Relaxed point defects in Ga2SiTe (I-42d)

Each is one defect in a periodic cell, named by the atoms that it adds and removes. Nearby atoms may have rearranged, and its site needn't be the most stable one. Unless it was free, the lattice is the bulk crystal's, which may come from another functional.

One interstitial H atom (Ga16HSi8Te8), relaxed in r2SCAN+rVV10 with the lattice free:
33
Lattice="5.9254 5.8854 -0.0122 5.9324 -5.8924 -0.0083 0.031 -17.6629 -11.8031" pbc="T T T"
Ga 4.784 -19.148 -10.351
Ga 1.142 -16.18 -10.361
Ga 7.192 -16.182 -10.433
Ga 4.698 -13.191 -10.424
Si 6.072 -14.579 -9.054
Te 8.799 -11.879 -8.917
Te 2.952 -11.78 -8.88
Si 5.903 -8.857 -8.872
H 5.108 -15.589 -8.345
Ga 4.423 -10.019 -7.395
Ga 7.401 -7.681 -7.445
Ga 7.371 -13.573 -7.324
Ga 10.033 -10.375 -7.079
Te 5.905 -11.766 -5.912
Si 2.957 -8.858 -5.91
Si 8.806 -8.766 -5.853
Te 5.961 -5.961 -5.866
Ga 7.647 -10.288 -4.404
Ga 4.098 -7.384 -4.418
Ga 10.085 -7.342 -4.421
Ga 7.726 -4.416 -4.421
Si 2.93 -5.882 -2.976
Si 8.875 -5.9 -2.954
Te 5.93 -2.941 -2.996
Te 5.874 -8.841 -2.935
Ga 4.437 -4.702 -1.549
Ga 1.448 -1.174 -1.495
Ga 7.381 -1.162 -1.504
Ga 4.406 1.168 -1.468
Si 5.9 -5.867 -0.065
Te 2.984 -2.93 -0.063
Te 8.842 -2.951 -0.021
Si 5.907 0.002 -0.02

One interstitial Ni atom (Ga32NiSi16Te16), relaxed in r2SCAN+rVV10 with the lattice free:
65
Lattice="-0.0066 -11.7674 -0.0261 0.0149 0.0262 11.7766 -11.7866 -11.7478 11.7355" pbc="T T T"
Ga -1.204 -1.474 1.435
Ga -1.189 -7.352 1.453
Si -0.031 -8.823 2.95
Si -0.023 -2.958 2.893
Ga -1.502 -10.013 4.403
Ga -1.482 -4.126 4.383
Si -2.969 -14.714 5.817
Te -5.859 -5.905 5.835
Si -2.982 -8.795 5.922
Te -0.002 -5.863 5.87
Ni -2.068 -10.82 6.614
Ga -1.803 -13.217 7.255
Ga -4.305 -10.244 7.331
Ga -4.13 -4.409 7.324
Ga -1.773 -7.312 7.353
Te -5.91 -14.695 8.746
Si -2.938 -11.672 8.731
Si -8.833 -11.746 8.8
Te -5.941 -8.764 8.836
Te 0.005 -8.802 8.792
Si -2.939 -5.839 8.824
Te -0.022 -2.878 8.805
Ga -7.379 -16.451 10.241
Ga -4.417 -12.909 10.159
Ga -7.376 -10.571 10.285
Ga -1.477 -10.558 10.267
Ga -4.406 -7.02 10.291
Ga -1.46 -4.66 10.288
Te -8.863 -20.573 11.73
Si -5.903 -17.617 11.722
Te -8.85 -14.687 11.711
Te -2.959 -14.668 11.703
Si -5.861 -11.758 11.692
Si -0.003 -11.732 11.74
Te -2.942 -8.795 11.749
Si 0.011 -5.871 11.741
Ga -10.645 -22.041 13.197
Ga -10.611 -16.176 13.17
Ga -4.713 -16.145 13.189
Ga -7.057 -13.222 13.165
Ga -4.707 -10.295 13.184
Ga -7.072 -7.33 13.213
Te -8.832 -11.749 14.638
Te -8.845 -17.629 14.662
Si -5.9 -14.684 14.663
Te -2.947 -11.744 14.666
Si -5.894 -8.833 14.659
Te -2.946 -5.862 14.687
Ga -10.327 -19.388 16.138
Ga -7.348 -15.881 16.145
Ga -10.274 -13.58 16.061
Ga -4.42 -13.502 16.126
Ga -7.382 -9.98 16.135
Ga -4.393 -7.693 16.126
Si -8.826 -20.54 17.595
Si -8.833 -14.696 17.602
Te -11.639 -11.767 17.608
Te -5.924 -11.745 17.601
Ga -7.66 -19.045 19.051
Ga -10.046 -16.122 19.087
Ga -7.684 -13.2 19.075
Ga -9.969 -10.236 19.111
Si -8.844 -17.593 20.542
Ga -10.306 -18.795 22.004
Ga -10.313 -12.888 22.027

One interstitial O atom (Ga32OSi16Te16), relaxed in r2SCAN+rVV10 with the lattice free:
65
Lattice="-11.7834 0.034 0.0347 0.034 -11.8028 -0.0408 -11.7841 -11.7281 11.823" pbc="T T T"
Ga -10.265 -4.664 1.187
Ga -10.593 -10.291 1.449
Ga -4.673 -10.323 1.447
Ga -6.984 -7.42 1.387
Ga -4.727 -4.4 1.442
Ga -12.975 -13.189 1.454
Ga -12.958 -7.325 1.463
Ga -7.101 -1.433 1.472
O -10.661 -3.536 2.533
Te -8.865 -11.783 2.933
Te -2.929 -11.779 2.925
Si -5.861 -8.859 2.907
Si -11.781 -8.806 2.922
Te -8.699 -5.997 2.9
Te -2.951 -5.868 2.911
Si -5.917 -2.918 2.921
Si -11.878 -14.511 3.112
Ga -7.417 -15.846 4.332
Ga -13.328 -15.838 4.444
Ga -4.448 -13.533 4.39
Ga -7.385 -9.992 4.367
Ga -13.293 -9.913 4.413
Ga -10.313 -7.623 4.392
Ga -4.456 -7.605 4.387
Ga -10.447 -13.328 4.586
Si -8.879 -14.659 5.837
Si -14.775 -14.662 5.921
Te -5.902 -11.742 5.854
Si -8.834 -8.791 5.866
Si -14.763 -8.74 5.897
Te -11.79 -5.813 5.852
Te -5.934 -5.813 5.857
Te -11.858 -11.591 6.016
Ga -10.002 -16.16 7.321
Ga -7.672 -13.22 7.324
Ga -13.552 -7.266 7.347
Ga -7.669 -7.307 7.333
Ga -15.931 -16.146 7.371
Ga -13.603 -13.188 7.398
Ga -15.922 -10.229 7.376
Ga -10.003 -10.206 7.4
Si -8.823 -17.652 8.781
Si -14.706 -17.619 8.806
Te -17.666 -14.651 8.825
Te -11.778 -14.663 8.803
Si -8.833 -11.735 8.82
Te -11.805 -8.761 8.835
Si -14.768 -11.706 8.871
Te -17.687 -8.747 8.854
Ga -10.307 -18.835 10.246
Ga -19.087 -16.448 10.249
Ga -16.159 -18.799 10.292
Ga -13.257 -16.4 10.271
Ga -16.236 -12.888 10.349
Ga -10.324 -12.896 10.29
Ga -19.153 -10.519 10.334
Ga -13.263 -10.538 10.322
Si -11.811 -17.667 11.701
Te -20.518 -14.648 11.678
Si -17.663 -23.492 11.787
Te -20.61 -20.562 11.768
Te -14.705 -20.574 11.774
Si -17.639 -17.618 11.76
Te -14.738 -14.658 11.787
Si -11.79 -11.725 11.789

One interstitial Mg atom (Ga32MgSi16Te16), relaxed in r2SCAN+rVV10 with the lattice free:
65
Lattice="11.7952 -0.0148 -0.0057 -0.0057 -0.0157 11.8364 -11.786 -11.8496 11.8578" pbc="T T T"
Ga 4.746 -1.5 1.516
Te 8.838 -0.166 2.95
Te 2.948 -0.02 2.969
Ga 1.575 -1.88 4.437
Ga -1.431 -4.159 4.474
Ga 4.448 -4.196 4.453
Ga 7.369 -1.861 4.484
Te 0.02 -5.955 5.949
Si 3.016 -3.025 5.944
Te 5.92 -0.033 5.931
Te 5.873 -5.884 6.024
Si -2.916 -2.993 5.957
Te 0.252 -0.289 6.185
Ga -1.78 -7.432 7.428
Ga 4.128 -7.446 7.436
Ga 1.795 -4.482 7.415
Ga 4.161 -1.512 7.419
Ga -4.085 -4.442 7.462
Ga 10.044 -1.584 7.485
Te -5.887 -8.913 8.915
Si 2.974 -5.954 8.901
Si -2.923 -5.946 8.917
Te 0.029 -3.027 8.939
Te 5.926 -2.992 8.915
Si 3.017 -0.037 8.936
Si 8.86 -0.034 8.877
Ga 1.52 -7.161 10.364
Ga -4.419 -7.126 10.367
Ga -1.449 -4.768 10.379
Ga 4.452 -4.782 10.386
Ga 1.507 -1.213 10.385
Ga 7.403 -1.218 10.373
Te -2.905 -8.903 11.807
Si 0.09 -5.894 11.807
Te -2.922 -3.005 11.84
Te -8.804 -8.913 11.862
Si -5.873 -5.957 11.874
Te 2.99 -2.989 11.86
Si 5.926 -0.059 11.86
Si 0.014 -0.041 11.852
Ga 1.187 -10.377 13.325
Ga -1.042 -7.363 13.264
Ga 1.241 -4.465 13.343
Ga 7.094 -4.474 13.328
Ga -1.149 -1.55 13.316
Ga -4.708 -10.408 13.35
Ga -7.05 -7.435 13.355
Si 0.005 -8.909 14.801
Te 2.975 -5.976 14.831
Te -2.931 -5.919 14.834
Si 0.034 -3.009 14.815
Si 5.9 -3.023 14.82
Si -5.878 -8.91 14.851
Ga -2.681 -8.984 14.986
Ga -7.361 -10.114 16.309
Ga 1.473 -7.754 16.292
Ga -4.53 -7.675 16.451
Mg -1.206 -10.501 16.563
Si -8.834 -8.92 17.781
Si -2.928 -8.915 17.769
Ga -9.915 -10.38 19.346
Ga -4.094 -10.376 19.259
Te 0.025 -8.937 20.734
Ga -1.434 -10.725 22.206
Ga -7.313 -10.702 22.26

One interstitial P atom (Ga32PSi16Te16, net moment 1 μB), relaxed in r2SCAN+rVV10 with the lattice free:
65
Lattice="11.761 0.0098 0.0251 0.025 0.0103 11.7551 -11.7454 -11.9436 11.7195" pbc="T T T"
Ga -1.091 -1.333 1.384
Te 2.932 -0.002 2.926
Si 5.905 -2.95 2.959
Si 0.024 -2.745 2.975
P -1.991 -3.21 3.807
Ga 4.422 -4.15 4.407
Ga 7.256 -1.608 4.431
Ga 1.528 -1.701 4.488
Si 8.903 -2.6 5.833
Si 2.998 -2.936 5.909
Ga -3.793 -4.56 7.024
Ga 4.149 -7.401 7.332
Ga 1.816 -4.409 7.367
Ga 4.196 -1.481 7.4
Ga 10.105 -1.338 7.446
Te 6.012 -2.984 8.744
Te -5.862 -8.909 8.793
Te 0.068 -8.93 8.845
Si -2.87 -5.944 8.755
Si 2.976 -5.92 8.814
Te 0.04 -2.944 8.824
Ga -4.408 -7.073 10.218
Ga 1.513 -7.094 10.31
Ga -1.455 -4.739 10.273
Ga 4.447 -4.676 10.25
Ga 7.363 -1.211 10.297
Ga 1.528 -1.147 10.278
Si 0.048 -11.814 11.648
Te -2.947 -8.924 11.656
Te 2.995 -8.894 11.742
Si 5.903 -5.866 11.741
Si 0.004 -5.921 11.771
Te -2.854 -2.934 11.77
Te 2.917 -2.95 11.789
Si 5.906 0.013 11.753
Ga -1.125 -7.54 13.126
Ga -4.7 -10.423 13.165
Ga 1.232 -10.408 13.179
Ga -7.016 -7.391 13.183
Ga 7.11 -4.411 13.23
Ga 4.737 -1.482 13.221
Ga 1.097 -4.429 13.313
Te -3.154 -6.377 14.469
Te -2.921 -11.858 14.633
Si -5.967 -9 14.624
Si 0.047 -8.956 14.66
Te 2.953 -5.915 14.696
Ga -7.427 -10.141 16.095
Ga -1.464 -10.107 16.123
Ga 1.529 -7.764 16.116
Ga -4.53 -7.939 16.178
Ga -2.118 -5.213 16.608
Te -5.934 -11.81 17.617
Te 0.065 -11.833 17.637
Si -2.911 -8.941 17.637
Si 2.981 -8.889 17.634
Te -5.812 -5.947 17.563
Te 0.14 -6.063 17.697
Ga -9.913 -10.4 19.088
Ga -4.087 -10.428 19.094
Ga -1.677 -7.507 19.135
Si -8.744 -11.914 20.532
Si -2.928 -11.893 20.591
Ga -7.293 -10.71 22.008
Ga -1.447 -10.659 21.983

One interstitial Zn atom (Ga32Si16Te16Zn), relaxed in r2SCAN+rVV10 with the lattice free:
65
Lattice="11.7802 -0.0029 0.0021 0.0021 0.0013 11.8181 -11.7752 -11.8205 11.8148" pbc="T T T"
Te 8.861 -0.114 2.987
Te 2.955 -0.02 2.966
Ga 4.43 -4.163 4.446
Ga 1.532 -1.829 4.435
Ga -1.439 -4.136 4.454
Ga 7.362 -1.83 4.461
Te 0.016 -5.931 5.927
Si -2.921 -2.975 5.933
Si 2.981 -2.99 5.93
Te 5.911 -0.023 5.922
Te 5.876 -5.878 5.982
Te 0.132 -0.139 6.033
Ga -1.762 -7.409 7.409
Ga 1.789 -4.461 7.4
Ga -4.089 -4.435 7.425
Ga 4.151 -1.5 7.403
Ga 10.037 -1.528 7.431
Si -2.921 -5.926 8.885
Si 2.97 -5.934 8.879
Te 0.026 -2.99 8.894
Te 5.916 -2.978 8.888
Si 2.99 -0.027 8.898
Si 8.857 -0.026 8.871
Ga -4.412 -7.105 10.336
Ga 1.513 -7.134 10.345
Ga 7.394 -1.214 10.349
Ga 4.442 -4.759 10.361
Ga -1.449 -4.746 10.353
Ga 1.499 -1.201 10.361
Te -8.802 -8.894 11.832
Te -2.915 -8.888 11.772
Si -5.866 -5.936 11.839
Si 0.071 -5.894 11.797
Te -2.917 -2.984 11.82
Te 2.974 -2.976 11.832
Si 5.902 -0.055 11.815
Si 0.016 -0.025 11.832
Ga -4.718 -10.425 13.3
Ga 1.187 -10.362 13.302
Ga -7.036 -7.419 13.316
Ga -1.068 -7.363 13.275
Ga 1.226 -4.448 13.315
Ga 7.085 -4.443 13.303
Ga -1.154 -1.515 13.302
Ga 4.727 -1.505 13.315
Si -5.86 -8.898 14.798
Si 0.029 -8.908 14.812
Te -2.922 -5.881 14.799
Te 2.979 -5.939 14.794
Si 0.038 -2.978 14.784
Si 5.897 -2.986 14.79
Ga -2.688 -9.03 14.921
Ga -7.351 -10.074 16.26
Ga 1.494 -7.698 16.269
Ga -4.468 -7.672 16.368
Zn -1.158 -10.152 16.573
Si -8.815 -8.888 17.742
Si -2.884 -8.905 17.742
Ga -4.088 -10.36 19.21
Ga 4.133 -7.415 19.228
Ga -9.944 -10.366 19.251
Te -5.87 -8.889 20.691
Te 0.034 -8.892 20.689
Ga -1.433 -10.674 22.15
Ga -7.324 -10.659 22.176

One interstitial F atom (FGa32Si16Te16), relaxed in r2SCAN+rVV10 with the lattice free:
65
Lattice="-11.7477 0.0075 0 0.0075 -11.7773 0 -11.7401 -11.7697 11.8286" pbc="T T T"
Ga -10.578 -10.311 1.45
Ga -7.05 -7.369 1.45
Ga -10.559 -4.43 1.444
Ga -4.722 -4.442 1.439
Ga -12.913 -1.461 1.439
Ga -7.077 -1.473 1.444
Ga -4.701 -10.302 1.456
Ga -12.927 -7.378 1.456
Te -8.806 -11.766 2.934
Te -2.916 -11.72 2.908
Si -11.733 -8.834 2.937
Si -5.895 -8.846 2.937
Te -2.964 -5.968 2.908
Te -8.821 -5.914 2.934
Si -5.95 -2.981 2.905
Si -11.685 -2.922 2.905
F -14.684 -14.725 3.005
Ga -13.377 -15.731 4.241
Ga -4.244 -13.726 4.241
Ga -7.379 -15.91 4.414
Ga -10.242 -13.547 4.414
Ga -13.223 -9.992 4.407
Ga -7.328 -10.031 4.445
Ga -4.404 -7.688 4.407
Ga -10.3 -7.649 4.445
Te -5.853 -11.806 5.843
Te -11.775 -5.874 5.843
Si -8.81 -14.729 5.921
Te -11.753 -11.786 5.879
Si -14.688 -8.836 5.904
Si -8.814 -8.84 5.887
Te -5.875 -5.894 5.879
Si -14.684 -14.725 5.984
Ga -10.017 -16.235 7.342
Ga -7.603 -13.222 7.342
Ga -15.898 -10.327 7.338
Ga -13.478 -7.346 7.338
Ga -15.868 -16.214 7.408
Ga -13.5 -13.236 7.408
Ga -9.989 -10.314 7.362
Ga -7.639 -7.366 7.362
Si -14.669 -17.697 8.846
Si -8.816 -17.671 8.834
Te -17.629 -14.717 8.848
Te -11.739 -14.733 8.848
Si -14.699 -11.753 8.846
Si -8.804 -11.786 8.834
Te -17.627 -8.84 8.836
Te -11.749 -8.833 8.836
Ga -16.15 -18.865 10.313
Ga -10.279 -18.849 10.322
Ga -19.091 -16.491 10.309
Ga -13.225 -16.485 10.322
Ga -16.143 -12.964 10.322
Ga -10.277 -12.959 10.309
Ga -19.089 -10.601 10.322
Ga -13.218 -10.585 10.313
Te -20.554 -20.61 11.8
Te -14.68 -20.613 11.796
Si -17.622 -17.682 11.777
Si -11.753 -17.671 11.803
Te -20.558 -14.721 11.78
Te -14.684 -14.725 11.773
Si -17.615 -11.779 11.803
Si -11.746 -11.768 11.777

One interstitial Cl atom (ClGa32Si16Te16), relaxed in r2SCAN+rVV10 with the lattice free:
65
Lattice="-11.8336 -0.0484 -0.0701 -0.0487 -11.8323 -0.0502 -11.812 -11.8307 11.7416" pbc="T T T"
Si -5.977 -11.846 -0.075
Te -8.896 -8.874 -0.075
Te -8.933 -3.005 -0.03
Te -2.951 -2.989 -0.019
Ga -10.74 -4.696 1.155
Ga -13.078 -7.488 1.315
Ga -13.057 -1.468 1.335
Ga -7.153 -13.33 1.391
Ga -4.798 -10.373 1.417
Ga -10.71 -10.33 1.356
Ga -7.132 -7.39 1.448
Ga -4.792 -4.445 1.414
Si -12.205 -3.358 2.505
Te -14.823 -11.86 2.833
Te -8.805 -11.673 2.838
Si -5.957 -14.774 2.87
Si -11.856 -8.858 2.854
Si -5.904 -8.853 2.899
Te -3.052 -5.985 2.864
Te -8.918 -5.891 2.874
Cl -10.569 -14.681 3.703
Ga -13.541 -16.126 4.237
Ga -13.35 -10.042 4.293
Ga -16.286 -7.746 4.331
Ga -10.364 -7.686 4.337
Ga -7.419 -15.94 4.359
Ga -4.487 -13.588 4.36
Ga -7.357 -9.975 4.392
Ga -9.688 -12.896 5.03
Te -11.858 -17.697 5.748
Te -5.951 -17.729 5.806
Si -14.846 -14.817 5.763
Te -17.725 -11.84 5.807
Si -14.785 -8.879 5.813
Si -8.883 -8.844 5.844
Te -11.9 -11.749 5.885
Si -8.616 -14.765 6.09
Ga -15.995 -16.315 7.235
Ga -7.732 -19.198 7.267
Ga -10.092 -16.216 7.311
Ga -13.652 -13.374 7.279
Ga -15.947 -10.367 7.292
Ga -10.019 -10.34 7.334
Ga -13.565 -7.393 7.258
Ga -19.291 -13.352 7.475
Te -17.791 -20.719 8.699
Si -14.822 -17.788 8.7
Si -8.892 -17.719 8.746
Te -11.81 -8.896 8.745
Te -11.847 -14.766 8.784
Si -20.662 -11.859 8.755
Si -14.774 -11.857 8.761
Te -17.625 -14.861 8.884
Ga -10.349 -19.005 10.137
Ga -16.306 -18.953 10.188
Ga -19.274 -16.614 10.215
Ga -13.351 -16.591 10.167
Ga -22.157 -13.049 10.205
Ga -19.215 -10.653 10.246
Ga -13.285 -10.663 10.226
Ga -16.209 -13.016 10.292
Si -11.9 -17.91 11.536
Si -23.672 -23.666 11.611
Te -14.837 -20.749 11.659
Si -17.777 -17.771 11.68

One interstitial Al atom (AlGa32Si16Te16), relaxed in r2SCAN+rVV10 with the lattice free:
65
Lattice="-0.0007 -11.7834 -0.0183 0.0005 0.0183 11.8393 -11.8563 -11.7657 11.8205" pbc="T T T"
Ga -1.108 -7.377 1.411
Ga -1.146 -1.416 1.474
Te -2.824 -5.87 2.923
Ga -1.457 -10.01 4.398
Ga -4.368 -7.706 4.439
Ga -1.42 -4.061 4.436
Si -2.936 -14.689 5.869
Si -2.897 -8.845 5.919
Te -5.905 -17.637 5.976
Ga -1.763 -13.218 7.353
Ga -4.137 -10.293 7.37
Ga -1.751 -7.32 7.369
Ga -4.09 -4.352 7.401
Si -8.869 -17.639 8.833
Te -5.899 -14.677 8.834
Si -2.936 -11.748 8.841
Te -5.914 -8.823 8.841
Si -2.938 -5.861 8.85
Ga -7.385 -16.458 10.301
Ga -10.353 -12.931 10.317
Ga -4.436 -12.896 10.308
Ga -7.386 -10.603 10.307
Ga -1.461 -10.562 10.318
Ga -4.434 -7.044 10.307
Ga -1.438 -4.695 10.302
Te -8.947 -20.646 11.717
Te -8.868 -14.691 11.791
Si -5.907 -11.744 11.81
Te -2.938 -8.794 11.797
Si -5.891 -5.844 11.793
Te -2.868 -2.859 11.757
Ga -7.153 -7.441 13.116
Ga -10.689 -16.128 13.247
Al -4.557 -16.118 13.198
Ga -10.664 -22.089 13.282
Ga -7.093 -13.226 13.279
Ga -4.707 -10.269 13.274
Si -11.832 -20.604 14.747
Te -8.951 -17.637 14.72
Si -5.889 -14.701 14.742
Si -5.911 -8.793 14.741
Si -11.824 -14.658 14.756
Te -8.852 -11.733 14.759
Te -2.953 -11.745 14.761
Ga -5.947 -17.634 14.857
Ga -10.38 -19.409 16.233
Ga -10.36 -13.472 16.233
Ga -4.438 -13.512 16.245
Ga -7.39 -9.951 16.243
Ga -7.458 -15.766 16.279
Te -11.836 -23.514 17.706
Si -8.877 -20.568 17.696
Te -11.829 -17.624 17.719
Te -5.907 -11.726 17.712
Si -8.924 -14.633 17.758
Ga -7.72 -19.125 19.212
Ga -10.065 -16.158 19.204
Ga -7.678 -13.186 19.204
Ga -10.052 -10.259 19.193
Te -11.836 -20.561 20.652
Te -11.833 -14.678 20.665
Si -8.877 -11.733 20.675
Ga -10.372 -18.784 22.121
Si -11.826 -17.612 23.615
Si -11.833 -11.725 23.629

One interstitial N atom (Ga32NSi16Te16, net moment 1 μB), relaxed in r2SCAN+rVV10 with the lattice free:
65
Lattice="-0.0196 -11.7279 -0.0615 -0.0165 0.0615 11.7196 -11.929 -11.6859 11.6744" pbc="T T T"
Ga -1.218 -7.323 1.419
N -0.343 -1.441 1.448
Si -0.02 -8.767 2.898
Te -2.969 -5.818 2.891
Ga -1.495 -3.802 4.111
Ga -1.478 -9.925 4.391
Ga -4.462 -7.589 4.358
Te -0.051 -5.682 5.712
Si -2.969 -8.741 5.837
Si -2.965 -2.886 5.799
Te -5.957 -11.663 5.898
Ga -1.828 -13.156 7.253
Ga -1.733 -7.276 7.279
Ga -4.144 -4.393 7.253
Ga -4.115 -10.195 7.365
Te -6.025 -14.677 8.622
Si -2.987 -11.749 8.809
Te -5.973 -8.755 8.761
Te -0.091 -8.844 8.829
Si -2.977 -5.848 8.75
Te -0.024 -2.88 8.784
Ga -7.462 -16.437 10.125
Ga -4.621 -12.917 10.107
Ga -10.369 -12.904 10.167
Ga -7.48 -10.52 10.206
Ga -4.446 -7.036 10.232
Ga -1.488 -4.676 10.203
Ga -1.64 -10.968 10.643
Te -3.244 -14.778 11.546
Te -8.983 -20.476 11.612
Si -11.923 -17.566 11.63
Te -8.877 -14.662 11.608
Si -5.985 -11.675 11.658
Te -2.986 -8.815 11.725
Si -5.98 -5.876 11.673
Si -11.596 -11.982 11.995
Ga -2.171 -12.653 12.649
Ga -10.717 -16.066 13.057
Ga -7.182 -13.134 13.119
Ga -4.9 -10.129 13.146
Ga -10.667 -21.894 13.155
Ga -4.915 -16.155 13.165
Ga -7.231 -7.263 13.15
Si -11.791 -14.314 14.29
Te -8.999 -17.512 14.558
Si -6.044 -14.613 14.605
Si -6.025 -8.664 14.643
Te -8.869 -11.632 14.663
Te -3.233 -11.543 14.762
Ga -10.502 -19.229 16.044
Ga -10.432 -13.393 16.036
Ga -7.531 -15.768 16.064
Ga -4.63 -13.429 16.134
Ga -7.459 -9.848 16.14
Si -9.015 -20.414 17.495
Si -8.995 -14.568 17.521
Te -11.926 -11.658 17.548
Te -5.982 -5.789 17.552
Ga -7.801 -18.964 18.952
Ga -10.193 -16.047 18.957
Ga -7.807 -13.083 18.966
Ga -10.209 -10.109 19.041
Si -9.013 -17.522 20.419
Si -8.974 -11.605 20.434
Ga -10.529 -18.713 21.829
